Relaxed structures from a DFT study of the coincidence interface of IrAl(110) with O-terminated α-quartz SiO2(0001)

They can include metastable forms and reference structures, such as a clean host or a free molecule. Learned potentials proposed many of the starting structures, and made any amorphous part.

A slab (Al43Ir43O72Si30), relaxed in r2SCAN with the first 18 atoms held:
188
Lattice="0 8.4671 0 -14.9678 0 0 0 0 30.2683" pbc="T T F"
Si -11.941 1.637 23.102
Si -6.952 1.637 23.102
Si -1.963 1.637 23.102
Si -14.436 5.871 23.102
Si -9.447 5.871 23.102
Si -4.458 5.871 23.102
O -10.46 1.874 23.741
O -5.471 1.874 23.741
O -0.482 1.874 23.741
O -12.955 6.107 23.741
O -7.966 6.107 23.741
O -2.976 6.107 23.741
O -12.955 1.139 24.268
O -7.966 1.139 24.268
O -2.976 1.139 24.268
O -10.46 5.372 24.268
O -5.471 5.372 24.268
O -0.482 5.372 24.268
Al -7.146 5.976 5.735
Al -13.133 1.741 5.776
Al -10.152 1.736 5.757
Al -7.15 1.734 5.753
Al -4.137 1.742 5.761
Al -1.146 1.736 5.776
Al -13.144 5.972 5.775
Al -10.152 5.974 5.764
Al -4.136 5.973 5.757
Al -1.14 5.98 5.773
Ir -8.644 3.853 5.935
Ir -5.643 3.856 5.926
Ir -2.631 3.86 5.948
Ir -14.624 3.854 5.98
Ir -11.649 3.856 5.969
Ir -14.628 8.093 5.996
Ir -11.659 8.089 5.968
Ir -8.642 8.086 5.959
Ir -5.639 8.091 5.962
Ir -2.642 8.093 5.973
Al -7.135 3.852 7.931
Al -4.152 3.857 7.94
Ir -14.63 1.737 8.043
Ir -11.63 1.735 8.005
Ir -8.649 1.746 7.999
Ir -5.643 1.743 7.987
Ir -2.649 1.754 8.008
Al -13.132 3.859 7.998
Al -10.147 3.856 7.96
Al -1.14 3.86 7.984
Ir -14.631 5.984 8.04
Ir -11.648 5.979 8.011
Ir -8.632 5.965 7.977
Ir -5.648 5.971 7.982
Ir -2.646 5.965 7.996
Al -13.136 8.092 8.022
Al -10.144 8.091 7.961
Al -7.147 8.094 7.978
Al -4.133 8.093 7.975
Al -1.163 8.093 8.015
Ir -8.606 3.858 10.05
Al -10.116 5.98 10.005
Al -4.154 5.988 10.03
Al -10.139 1.732 10.104
Al -7.148 1.717 10.073
Al -4.163 1.722 10.074
Al -1.178 1.733 10.114
Al -13.096 1.765 10.078
Ir -11.605 3.849 10.077
Ir -5.66 3.846 10.066
Ir -14.641 3.879 10.104
Ir -2.661 3.867 10.051
Al -13.148 5.963 10.127
Al -7.135 5.989 10.078
Al -1.182 5.997 10.116
Ir -11.631 8.107 10.098
Ir -8.664 8.083 10.054
Ir -5.64 8.097 10.052
Ir -2.665 8.092 10.071
Ir -14.614 8.09 10.157
Ir -11.548 5.909 12.047
Ir -2.748 1.608 12.103
Ir -8.645 1.661 12.09
Ir -5.682 1.688 12.149
Ir -14.561 1.752 12.058
Ir -8.665 6.036 12.09
Ir -5.608 6.03 12.092
Ir -2.757 6.101 12.125
Ir -11.579 1.79 12.219
Ir -14.695 5.974 12.189
Al -7.143 8.081 12.231
Ir -7.164 3.835 12.34
Al -10.032 3.857 12.291
Al -4.134 3.86 12.259
Ir -1.211 3.799 12.397
Ir -13.115 8.092 12.41
Al -13.098 3.811 12.675
Al -10.25 8.02 12.758
Al -1.068 8.149 12.769
Al -4.289 8.099 13.07
Al -7.091 5.625 14.136
Al -12.861 6.128 14.125
Al -1.83 5.287 14.317
Al -1.115 2.337 14.447
O -1.018 0.416 14.51
Al -10.733 1.664 14.549
O -13.003 4.326 14.483
Al -6.129 2.367 14.611
O -10.214 8.356 14.587
O -4.723 8.296 14.752
O -7.267 3.938 14.979
O -2.261 3.766 15.221
O -9.584 2.679 15.322
O -6.941 6.893 15.291
O -4.681 2.816 15.382
O -1.92 6.611 15.408
O -14.711 2.581 15.482
O -12.215 6.823 15.56
Si -5.858 7.961 15.821
Si -13.71 3.746 15.883
Si -11.079 7.865 15.911
Si -1.284 7.988 15.917
Si -8.56 3.673 16.031
O -6.668 1.002 16.108
O -11.691 0.946 16.177
Si -3.609 3.651 16.203
O -14.466 5.063 16.415
O -9.281 5.056 16.402
O -4.249 5.099 16.522
O -2.21 0.591 16.682
O -12.537 3.24 16.886
O -0.027 7.567 16.868
O -10.101 7.431 17.088
O -5.215 7.477 17.211
O -7.736 3.075 17.273
O -3.002 2.955 17.506
Si -12.04 1.859 17.586
Si -14.61 6.157 17.629
Si -7.051 1.669 17.677
Si -9.573 6.014 17.71
Si -4.613 6.076 17.791
Si -2.238 1.603 17.961
O -10.622 1.953 18.318
O -5.639 1.813 18.396
O -0.735 1.907 18.421
O -13.201 6.278 18.382
O -8.178 0.92 18.543
O -13.182 1.201 18.489
O -8.198 6.225 18.48
O -10.739 5.388 18.608
O -0.794 5.594 18.588
O -3.265 6.348 18.59
O -5.734 5.377 18.697
O -3.161 0.942 19.073
Si -9.543 1.315 19.394
Si -14.533 1.373 19.423
Si -12.119 5.655 19.438
Si -7.109 5.604 19.527
Si -2.114 5.697 19.534
Si -4.638 1.322 19.613
O -12.593 4.229 20.001
O -7.584 4.17 20.045
O -10.104 8.41 19.995
O 0.001 8.416 20.032
O -2.556 4.244 20.072
O -5.212 8.407 20.152
O -9.331 2.403 20.544
O -14.334 2.452 20.581
O -4.508 2.533 20.649
O -11.923 6.706 20.624
O -6.968 6.622 20.748
O -1.857 6.704 20.739
Si -13.443 3.623 21.27
Si -8.477 3.584 21.28
Si -3.49 3.639 21.283
Si -10.968 7.844 21.275
Si -0.901 7.876 21.305
Si -6.067 7.8 21.39
O -1.836 0.59 21.844
O -4.403 4.836 21.833
O -7.003 0.52 21.905
O -11.875 0.561 21.852
O -14.382 4.787 21.853
O -9.41 4.75 21.87
O -12.472 3.004 22.376
O -7.502 2.993 22.396
O -2.546 2.989 22.394
O -9.983 7.221 22.365
O -14.907 7.272 22.425
O -5.051 7.253 22.487

A slab (Al43Ir43O72Si30), relaxed in r2SCAN with the first 18 atoms held:
188
Lattice="0 8.4671 0 -14.9678 0 0 0 0 30.2683" pbc="T T F"
Si -11.941 1.637 23.102
Si -6.952 1.637 23.102
Si -1.963 1.637 23.102
Si -14.436 5.871 23.102
Si -9.447 5.871 23.102
Si -4.458 5.871 23.102
O -10.46 1.874 23.741
O -5.471 1.874 23.741
O -0.482 1.874 23.741
O -12.955 6.107 23.741
O -7.966 6.107 23.741
O -2.976 6.107 23.741
O -12.955 1.139 24.268
O -7.966 1.139 24.268
O -2.976 1.139 24.268
O -10.46 5.372 24.268
O -5.471 5.372 24.268
O -0.482 5.372 24.268
Al -13.008 1.646 5.733
Al -10.035 1.635 5.707
Al -7.035 1.639 5.692
Al -4.009 1.646 5.696
Al -1.016 1.638 5.716
Al -13.02 5.872 5.731
Al -10.039 5.878 5.713
Al -7.025 5.878 5.675
Al -4.011 5.877 5.697
Al -1.011 5.886 5.719
Ir -14.5 3.759 5.932
Ir -11.525 3.757 5.928
Ir -8.531 3.755 5.875
Ir -5.519 3.759 5.856
Ir -2.504 3.764 5.887
Ir -14.5 7.996 5.948
Ir -11.539 7.99 5.923
Ir -8.524 7.988 5.894
Ir -5.519 7.994 5.895
Ir -2.517 7.996 5.912
Ir -8.526 1.643 7.934
Ir -5.52 1.648 7.916
Ir -2.525 1.66 7.943
Al -10.019 3.755 7.918
Al -7.015 3.755 7.858
Al -4.027 3.763 7.874
Al -1.019 3.765 7.932
Ir -8.51 5.871 7.917
Ir -5.525 5.875 7.915
Ir -2.526 5.87 7.937
Al -10.016 7.992 7.906
Al -7.026 7.997 7.914
Al -4.014 7.996 7.912
Ir -14.509 1.642 7.995
Ir -11.506 1.634 7.969
Al -13.011 3.762 7.954
Ir -14.511 5.886 7.995
Ir -11.525 5.88 7.97
Al -13.015 7.993 7.981
Al -1.043 7.996 7.955
Al -7.015 1.625 10.001
Al -4.041 1.629 9.992
Al -12.984 1.66 10.022
Ir -11.488 3.752 10.034
Ir -8.47 3.752 9.975
Ir -5.538 3.765 9.984
Ir -2.544 3.774 9.996
Al -9.981 5.872 9.959
Al -7.016 5.894 10.012
Al -4.036 5.898 9.974
Ir -8.538 7.997 10.003
Ir -5.522 7.998 9.988
Ir -2.545 7.999 10.006
Al -10.002 1.639 10.067
Al -1.061 1.641 10.061
Ir -14.527 3.783 10.062
Al -13.038 5.86 10.087
Al -1.071 5.897 10.069
Ir -14.511 7.987 10.107
Ir -11.501 7.988 10.054
Ir -2.644 1.521 12.035
Ir -5.525 1.568 12.042
Ir -14.444 1.669 12.008
Ir -11.436 5.8 12.002
Ir -8.521 5.919 12.039
Ir -5.487 5.965 12.03
Ir -8.513 1.588 12.1
Ir -11.472 1.683 12.127
Ir -2.652 6.027 12.079
Al -9.883 3.777 12.187
Al -4.018 3.78 12.197
Ir -14.6 5.897 12.166
Al -7.047 7.994 12.195
Ir -6.92 3.744 12.327
Ir -12.98 8.002 12.313
Ir -1.114 3.718 12.356
Al -13.002 3.715 12.649
Al -0.965 8.072 12.732
Al -10.118 7.852 12.752
Al -4.17 8.012 13.045
Al -7.105 5.567 14.118
Al -12.765 6.02 14.088
Al -9.912 1.626 14.159
Al -1.742 5.232 14.285
Al -1.065 2.276 14.417
O -0.935 0.355 14.461
O -12.909 4.221 14.45
Al -6.176 2.494 14.55
O -10.176 8.36 14.574
O -4.683 8.296 14.689
O -7.243 3.991 15.091
O -2.23 3.723 15.169
O -6.899 6.914 15.175
O -4.659 2.796 15.274
O -14.672 2.54 15.445
O -1.872 6.57 15.359
O -9.469 2.593 15.475
O -12.096 6.747 15.472
Si -5.828 7.971 15.76
Si -13.636 3.672 15.865
Si -11.079 7.89 15.913
Si -1.22 7.941 15.877
O -6.644 0.993 16.096
Si -3.593 3.608 16.135
Si -8.502 3.667 16.151
O -11.844 0.763 16.359
O -14.398 5.017 16.356
O -9.287 5.014 16.465
O -4.244 5.047 16.48
O -2.134 0.569 16.627
O -14.942 7.514 16.83
O -12.524 3.181 16.92
O -10.043 7.418 17.044
O -5.186 7.439 17.136
O -2.995 2.9 17.437
O -7.642 3.08 17.369
Si -12.025 1.788 17.62
Si -14.556 6.101 17.583
Si -7.005 1.628 17.685
Si -9.55 6.032 17.727
Si -4.582 6.048 17.738
Si -2.194 1.574 17.915
O -10.588 1.945 18.327
O -5.582 1.745 18.384
O -0.706 1.906 18.401
O -13.16 6.238 18.351
O -8.142 0.887 18.544
O -8.152 6.226 18.468
O -3.211 6.321 18.504
O -13.145 1.239 18.628
O -0.746 5.556 18.553
O -10.692 5.422 18.666
O -5.687 5.388 18.693
O -3.108 0.908 19.034
Si -9.511 1.306 19.386
Si -12.099 5.655 19.449
Si -14.532 1.401 19.459
Si -7.067 5.615 19.519
Si -2.077 5.688 19.484
Si -4.572 1.297 19.602
O -12.576 4.235 20.026
O -10.074 8.407 20.01
O -7.535 4.191 20.07
O -2.534 4.25 20.05
O -0.006 8.444 20.062
O -5.131 8.394 20.182
O -9.278 2.4 20.533
O -14.395 2.494 20.616
O -4.453 2.527 20.618
O -11.943 6.728 20.623
O -6.936 6.643 20.734
O -1.846 6.706 20.687
Si -13.449 3.632 21.277
Si -8.452 3.592 21.277
Si -3.461 3.647 21.266
Si -10.965 7.85 21.269
Si -0.916 7.875 21.304
Si -6.039 7.812 21.389
O -4.383 4.838 21.829
O -6.979 0.536 21.891
O -11.866 0.571 21.852
O -1.866 0.572 21.858
O -9.398 4.75 21.87
O -14.381 4.804 21.854
O -12.487 3.003 22.39
O -7.498 3.002 22.416
O -2.528 2.995 22.389
O -9.996 7.217 22.372
O -14.936 7.268 22.437
O -5.056 7.257 22.514

A slab (Al40Ir40O72Si30), relaxed in r2SCAN with the first 18 atoms held:
182
Lattice="0 8.4671 0 -14.9678 0 0 0 0 30.2683" pbc="T T F"
Si -11.941 1.637 23.102
Si -6.952 1.637 23.102
Si -1.963 1.637 23.102
Si -14.436 5.871 23.102
Si -9.447 5.871 23.102
Si -4.458 5.871 23.102
O -10.46 1.874 23.741
O -5.471 1.874 23.741
O -0.482 1.874 23.741
O -12.955 6.107 23.741
O -7.966 6.107 23.741
O -2.976 6.107 23.741
O -12.955 1.139 24.268
O -7.966 1.139 24.268
O -2.976 1.139 24.268
O -10.46 5.372 24.268
O -5.471 5.372 24.268
O -0.482 5.372 24.268
Al -1.558 1.131 6.621
Al -13.499 5.363 6.645
Al -10.497 5.365 6.647
Al -1.571 5.367 6.631
Al -13.509 1.135 6.651
Al -10.505 1.128 6.691
Al -7.555 1.131 6.696
Al -4.59 1.127 6.669
Al -7.552 5.36 6.693
Al -4.583 5.366 6.66
Ir -3.075 3.247 6.838
Ir -0.051 3.261 6.822
Ir -3.071 7.478 6.83
Ir -0.045 7.476 6.819
Ir -12.003 3.24 6.868
Ir -9.033 3.244 6.918
Ir -6.064 3.244 6.895
Ir -12.008 7.487 6.871
Ir -9.032 7.474 6.919
Ir -6.072 7.481 6.894
Ir -0.066 1.147 8.83
Al -1.563 3.251 8.824
Al -13.527 7.49 8.849
Al -1.558 7.487 8.82
Ir -12.027 1.129 8.931
Ir -3.054 1.125 8.863
Al -13.532 3.248 8.861
Al -10.526 3.246 8.906
Al -4.545 3.245 8.878
Al -7.551 3.251 8.931
Ir -11.992 5.372 8.868
Ir -6.041 5.364 8.942
Ir -3.062 5.369 8.878
Ir -0.065 5.366 8.858
Al -10.541 7.492 8.932
Al -7.545 7.482 8.935
Al -4.552 7.482 8.875
Ir -9.035 1.115 8.976
Ir -6.063 1.125 8.952
Ir -9.041 5.378 8.979
Al -13.47 5.34 10.824
Al -13.557 1.122 10.936
Ir -0.085 3.233 10.943
Ir -12.031 3.272 10.945
Al -1.568 5.336 10.937
Ir -3.037 7.471 10.924
Ir -0.083 7.533 10.864
Al -10.551 1.142 11.027
Al -4.515 1.119 10.957
Al -1.576 1.158 10.951
Ir -9.034 3.22 11.042
Ir -6.031 3.24 10.987
Ir -3.06 3.243 10.951
Al -10.524 5.344 11.045
Al -7.533 5.362 11.003
Al -4.518 5.366 11.025
Ir -12.054 7.446 11.033
Ir -6.039 7.476 11.033
Al -7.553 1.128 11.094
Ir -9.057 7.517 11.103
Ir -14.855 5.648 12.786
Ir -3.005 1.048 12.929
Ir -0.073 1.057 12.933
Ir -12.101 1.331 12.924
Ir -5.927 1.182 12.983
Ir -12.12 5.334 12.962
Ir -8.984 5.377 13.01
Ir -6.046 5.358 12.982
Ir -2.923 5.436 12.987
Ir -9.198 1.21 13.14
Al -7.444 3.089 13.123
Al -13.837 3.248 13.174
Al -4.472 3.304 13.199
Al -10.642 7.374 13.234
Al -4.404 7.409 13.2
Al -7.574 7.571 13.257
Al -1.576 7.455 13.44
Al -13.5 7.63 13.708
Al -10.955 3.306 13.927
O -7.899 4.139 14.5
O -5.056 8.394 14.59
O -3.813 2.626 14.722
O -9.771 8.198 14.656
O -7.051 6.876 14.82
O -12.022 7.311 14.757
O -14.427 0.239 14.917
O -14.492 3.428 14.903
O -2.264 4.614 14.948
O -9.747 2.562 15.01
O -12.041 4.318 15.012
Al -0.622 5.193 15.027
O -1.263 6.947 15.267
Si -8.688 3.543 15.815
Si -3.27 3.678 15.828
Si -6.055 7.776 15.75
Si -10.937 8.009 15.824
Si -13.317 3.931 15.937
Si -0.533 8.186 16.037
O -11.728 0.793 16.441
O -14.306 5.213 16.442
O -6.918 0.432 16.489
O -1.662 0.755 16.456
O -4.474 4.541 16.459
O -9.506 4.708 16.533
O -7.639 2.863 16.799
O -5.118 7.014 16.791
O -2.376 3.128 17.04
O -10.303 7.115 16.981
O -12.805 3.056 17.153
O -14.712 7.61 17.309
Si -7.082 1.574 17.628
Si -4.598 5.711 17.594
Si -1.965 1.73 17.735
Si -9.58 5.839 17.7
Si -12.042 1.727 17.751
Si -14.411 6.139 17.886
O -3.152 6.023 18.241
O -5.66 1.89 18.297
O -8.106 6.156 18.251
O -10.624 2.048 18.413
O -0.576 1.937 18.495
O -12.947 6.066 18.453
O -3.162 1.147 18.617
O -8.19 1.121 18.69
O -5.672 5.29 18.696
O -0.642 5.49 18.692
O -13.075 1.061 18.77
O -10.52 5.307 18.879
Si -4.568 1.391 19.417
Si -7.083 5.616 19.43
Si -2.106 5.63 19.436
Si -9.57 1.396 19.499
Si -14.477 1.326 19.566
Si -11.932 5.534 19.627
O -7.627 4.231 20.031
O -10.117 8.445 20.022
O -5.046 8.46 20.036
O -12.492 4.128 20.13
O -2.509 4.216 20.06
O -0.033 8.373 20.091
O -4.402 2.522 20.533
O -6.924 6.75 20.544
O -2.011 6.777 20.542
O -14.33 2.404 20.728
O -9.395 2.448 20.68
O -11.882 6.665 20.742
Si -8.466 3.626 21.303
Si -3.461 3.626 21.269
Si -1.025 7.839 21.288
Si -10.946 7.865 21.319
Si -5.968 7.862 21.258
Si -13.437 3.598 21.361
O -11.892 0.58 21.845
O -6.89 0.57 21.843
O -1.916 0.577 21.837
O -14.377 4.797 21.845
O -4.386 4.799 21.844
O -9.412 4.792 21.861
O -7.479 3.017 22.399
O -2.524 2.991 22.39
O -5.026 7.216 22.373
O -0.091 7.199 22.405
O -9.951 7.266 22.41
O -12.478 3.041 22.497

A slab (Al42Ir42O72Si30), relaxed in r2SCAN with the first 18 atoms held:
186
Lattice="0 8.4671 0 -14.9678 0 0 0 0 30.2683" pbc="T T F"
Si -10.51 2.596 23.102
Si -5.521 2.596 23.102
Si -0.532 2.596 23.102
Si -13.005 6.83 23.102
Si -8.016 6.83 23.102
Si -3.026 6.83 23.102
O -11.991 2.36 23.741
O -7.002 2.36 23.741
O -2.013 2.36 23.741
O -14.486 6.593 23.741
O -9.497 6.593 23.741
O -4.508 6.593 23.741
O -14.486 3.095 24.268
O -9.497 3.095 24.268
O -4.508 3.095 24.268
O -11.991 7.328 24.268
O -7.002 7.328 24.268
O -2.013 7.328 24.268
Al -14.205 3.073 6.249
Al -11.169 3.082 6.244
Al -14.194 7.32 6.235
Al -11.175 7.313 6.229
Al -2.247 7.305 6.246
Al -8.182 3.084 6.27
Al -5.211 3.075 6.274
Al -2.253 3.086 6.268
Al -8.187 7.315 6.261
Al -5.217 7.321 6.279
Ir -12.684 0.964 6.424
Ir -0.752 0.963 6.444
Ir -12.691 5.196 6.419
Ir -0.733 5.195 6.439
Ir -9.678 0.966 6.459
Ir -6.697 0.965 6.477
Ir -3.718 0.958 6.488
Ir -9.687 5.197 6.455
Ir -6.699 5.207 6.479
Ir -3.734 5.196 6.483
Al -14.202 0.966 8.42
Al -11.185 0.967 8.449
Al -14.187 5.196 8.436
Ir -12.677 7.311 8.443
Al -8.181 0.972 8.489
Al -5.215 0.97 8.516
Al -2.228 0.972 8.505
Ir -12.685 3.087 8.457
Ir -9.684 3.079 8.515
Ir -6.699 3.086 8.526
Ir -3.732 3.075 8.533
Ir -0.734 3.079 8.491
Al -11.185 5.197 8.456
Al -8.209 5.196 8.482
Al -5.217 5.195 8.506
Al -2.226 5.189 8.469
Ir -9.693 7.323 8.496
Ir -6.712 7.324 8.531
Ir -3.721 7.322 8.542
Ir -0.739 7.315 8.467
Ir -12.691 0.956 10.491
Al -14.167 3.076 10.513
Al -11.195 3.099 10.541
Ir -12.701 5.225 10.537
Ir -0.708 5.196 10.549
Al -14.179 7.337 10.464
Ir -9.679 0.958 10.585
Ir -6.703 0.994 10.61
Ir -0.744 0.981 10.598
Al -8.19 3.093 10.621
Al -2.253 3.095 10.605
Ir -9.698 5.212 10.567
Ir -6.726 5.203 10.575
Ir -3.719 5.169 10.595
Al -11.183 7.309 10.57
Al -8.245 7.319 10.595
Al -5.218 7.337 10.584
Al -2.213 7.323 10.556
Ir -3.719 1.025 10.675
Al -5.211 3.09 10.682
Ir -12.698 3.01 12.524
Ir -0.665 3.023 12.538
Ir -9.752 3.121 12.546
Ir -3.673 7.228 12.55
Ir -0.649 7.304 12.493
Ir -6.712 3.018 12.648
Ir -9.742 7.226 12.631
Ir -12.709 7.337 12.571
Ir -6.754 7.288 12.582
Al -11.246 0.954 12.652
Ir -3.647 3.136 12.781
Al -5.208 5.236 12.756
Ir -14.197 5.155 12.869
Al -2.055 5.187 12.929
Al -14.169 0.905 13.016
Al -8.183 0.932 12.998
Ir -2.162 0.912 12.986
Al -5.17 0.894 13.073
Al -11.369 5.139 13.074
Al -8.162 5.176 13.092
O -7.399 4.308 14.52
O -8.442 1.224 14.73
O -14.17 1.223 14.847
Al -14.388 3.108 14.77
O -1.956 5.498 14.752
O -3.307 3.315 14.95
O -11.462 5.439 14.934
Al -11.863 7.216 14.861
Al -1.974 7.351 14.9
O -5.174 0.323 14.957
Al -6.45 7.479 14.969
O -2.528 0.717 15.07
O -10.293 7.883 15.17
O -5.723 6.023 15.601
Si -2.276 4.219 15.748
O -0.455 7.468 15.708
Si -9.145 0.322 15.838
O -13.079 3.509 15.803
Si -6.613 4.705 15.911
Si -3.878 0.462 15.955
Si -14.412 0.152 16.058
O -0.8 3.366 16.154
Si -11.829 4.408 16.166
O -7.869 7.729 16.298
O -12.95 7.758 16.349
O -3.274 7.403 16.384
O -10.519 3.544 16.518
O -5.739 3.474 16.461
O -7.692 5.196 17.038
O -9.749 1.093 17.102
O -2.673 4.965 17.133
O -4.454 1.263 17.202
O -14.844 1.082 17.287
O -12.207 5.432 17.359
Si -10.327 2.478 17.745
Si -5.359 2.543 17.737
Si -0.457 2.551 17.668
Si -3.058 6.417 17.748
Si -7.958 6.658 17.67
Si -12.84 6.82 17.822
O -9.448 6.74 18.222
O -1.898 2.433 18.33
O -14.333 6.709 18.33
O -6.755 2.148 18.43
O -11.793 2.297 18.391
O -14.291 3.253 18.549
O -4.46 6.399 18.47
O -1.892 7.089 18.611
O -6.871 7.217 18.691
O -9.237 3.027 18.769
O -4.374 3.255 18.775
O -11.843 7.571 18.798
Si -12.935 2.864 19.424
Si -7.813 2.797 19.512
Si -2.961 2.911 19.5
Si -5.487 7.059 19.548
Si -0.501 7.056 19.467
Si -10.408 7.187 19.486
O -4.961 0.023 20.031
O -7.32 4.241 20.019
O -0.144 0.005 20.11
O -9.837 0.075 20.094
O -12.436 4.235 20.081
O -2.443 4.291 20.108
O -13.224 1.713 20.487
O -10.554 5.97 20.51
O -3.087 1.725 20.557
O -0.518 5.917 20.576
O -7.965 1.77 20.723
O -5.622 6.051 20.763
Si -14.091 0.58 21.271
Si -8.94 0.635 21.346
Si -4.031 0.601 21.267
Si -11.479 4.843 21.266
Si -6.529 4.836 21.334
Si -1.485 4.839 21.314
O -0.564 3.644 21.835
O -10.555 3.664 21.835
O -13.123 7.89 21.817
O -3.106 7.882 21.823
O -5.564 3.683 21.872
O -8.028 7.892 21.853
O -9.936 1.226 22.436
O -4.97 1.239 22.382
O -0.001 1.214 22.434
O -7.545 5.421 22.414
O -12.407 5.496 22.383
O -2.418 5.479 22.428

A slab (Al43Ir43O72Si30), relaxed in r2SCAN with the first 18 atoms held:
188
Lattice="0 8.4671 0 -14.9678 0 0 0 0 30.2683" pbc="T T F"
Si -10.51 2.596 23.102
Si -5.521 2.596 23.102
Si -0.532 2.596 23.102
Si -13.005 6.83 23.102
Si -8.016 6.83 23.102
Si -3.026 6.83 23.102
O -11.991 2.36 23.741
O -7.002 2.36 23.741
O -2.013 2.36 23.741
O -14.486 6.593 23.741
O -9.497 6.593 23.741
O -4.508 6.593 23.741
O -14.486 3.095 24.268
O -9.497 3.095 24.268
O -4.508 3.095 24.268
O -11.991 7.328 24.268
O -7.002 7.328 24.268
O -2.013 7.328 24.268
Al -14.91 2.654 5.91
Al -11.904 2.669 5.921
Al -8.913 2.662 5.915
Al -5.926 2.665 5.923
Al -2.933 2.662 5.9
Al -14.912 6.895 5.923
Al -11.913 6.887 5.93
Al -8.906 6.9 5.921
Al -5.922 6.893 5.901
Al -2.93 6.891 5.916
Ir -13.398 0.539 6.104
Ir -10.41 0.545 6.12
Ir -7.42 0.546 6.119
Ir -4.425 0.547 6.116
Ir -1.444 0.537 6.111
Ir -13.416 4.776 6.118
Ir -10.41 4.783 6.127
Ir -7.424 4.781 6.113
Ir -4.422 4.775 6.108
Ir -1.433 4.778 6.117
Al -14.912 0.54 8.107
Al -11.907 0.548 8.132
Al -2.933 0.54 8.137
Al -8.894 0.553 8.138
Al -5.932 0.551 8.128
Ir -13.418 2.662 8.128
Ir -1.454 2.671 8.141
Al -14.912 4.777 8.149
Al -11.917 4.778 8.141
Al -5.902 4.778 8.127
Al -2.943 4.784 8.14
Ir -10.398 2.667 8.156
Ir -7.418 2.682 8.16
Ir -4.417 2.665 8.151
Al -8.915 4.781 8.152
Ir -13.418 6.89 8.168
Ir -10.406 6.901 8.166
Ir -7.398 6.882 8.155
Ir -4.435 6.898 8.152
Ir -1.437 6.887 8.169
Ir -13.409 0.577 10.183
Ir -10.393 0.588 10.236
Ir -7.394 0.561 10.22
Ir -4.436 0.558 10.215
Ir -1.448 0.555 10.203
Al -14.953 2.654 10.181
Al -11.901 2.687 10.188
Al -5.898 2.665 10.194
Ir -13.447 4.746 10.244
Ir -7.4 4.767 10.248
Ir -4.433 4.78 10.237
Al -11.914 6.893 10.207
Al -8.873 6.919 10.185
Al -2.965 6.895 10.228
Al -8.92 2.663 10.291
Al -2.944 2.681 10.263
Ir -10.409 4.768 10.255
Ir -1.462 4.782 10.253
Al -14.925 6.907 10.271
Al -5.914 6.916 10.264
Ir -7.302 2.532 12.245
Ir -13.485 2.597 12.197
Ir -13.371 6.806 12.218
Ir -10.335 6.863 12.168
Ir -7.428 6.985 12.234
Ir -1.344 2.618 12.304
Ir -4.485 2.664 12.3
Ir -4.423 6.822 12.252
Ir -1.557 6.92 12.315
Al -2.931 0.615 12.351
Ir -10.552 2.726 12.397
Ir -11.9 0.448 12.476
Ir -8.777 4.756 12.496
Al -14.932 4.91 12.565
Al -8.967 0.538 12.769
Al -14.835 0.4 12.896
Al -2.869 4.701 12.859
Al -6.033 4.825 12.852
Al -11.771 4.878 12.88
Al -5.814 0.442 13.066
Al -12.216 2.079 14.304
Al -8.874 2.84 14.315
Ir -14.8 3.167 14.254
Al -11.713 7.365 14.523
O -8.905 1.007 14.604
O -5.738 4.699 14.649
O -5.161 8.354 14.642
O -11.83 5.462 14.703
Al -1.523 7.335 14.733
O -0.123 0.039 14.803
Al -4.317 3.228 14.82
O -2.919 4.396 14.79
O -12.567 0.657 15.323
O -3.443 1.76 15.35
O -12.941 3.25 15.46
O -0.896 5.953 15.548
O -7.917 3.42 15.61
O -10.368 7.505 15.575
Si -4.186 0.416 15.81
Si -9.268 0.116 15.964
Si -13.976 0.224 16.012
Si -6.651 4.299 15.959
Si -11.927 4.412 15.973
Si -1.793 4.706 15.961
O -2.983 7.682 16.154
O -0.803 3.431 16.307
O -10.557 3.562 16.285
O -5.411 3.253 16.455
O -13.461 7.269 16.545
O -7.935 7.849 16.487
O -9.819 1.181 17.036
O -7.025 5.451 16.999
O -14.688 1.155 17.089
O -4.979 0.767 17.185
O -2.659 5.172 17.239
O -12.407 5.108 17.31
Si -10.339 2.577 17.635
Si -2.909 6.727 17.647
Si -0.389 2.513 17.673
Si -7.771 6.747 17.678
Si -5.373 2.218 17.802
Si -12.938 6.511 17.904
O -11.785 2.394 18.307
O -9.234 6.467 18.303
O -4.333 6.761 18.327
O -6.85 2.265 18.379
O -1.774 2.261 18.413
O -1.695 7.32 18.494
O -14.261 3.212 18.593
O -9.264 3.2 18.638
O -11.729 7.276 18.614
O -4.275 2.857 18.753
O -14.246 6.318 18.773
O -6.817 7.343 18.809
Si -12.877 2.892 19.422
Si -10.313 7.032 19.41
Si -2.856 2.774 19.535
Si -7.903 2.884 19.478
Si -5.386 7.151 19.523
Si -0.47 7.073 19.569
O -7.34 4.281 20.022
O -9.85 8.451 20.002
O -14.957 0.05 20.055
O -4.922 0.097 20.116
O -2.465 4.223 20.085
O -12.399 4.266 20.079
O -13.074 1.732 20.501
O -8.109 1.796 20.622
O -10.5 5.948 20.568
O -5.449 5.973 20.604
O -2.948 1.698 20.704
O -0.835 6.101 20.76
Si -13.992 0.621 21.261
Si -9.016 0.61 21.275
Si -3.969 0.612 21.346
Si -11.461 4.852 21.289
Si -6.445 4.863 21.274
Si -1.622 4.824 21.362
O -5.559 3.653 21.838
O -3.065 7.85 21.823
O -13.082 7.901 21.832
O -10.543 3.673 21.855
O -0.609 3.691 21.862
O -8.072 7.929 21.868
O -10.006 1.224 22.368
O -14.922 1.26 22.383
O -12.417 5.489 22.392
O -7.421 5.499 22.362
O -4.92 1.227 22.458
O -2.592 5.378 22.495
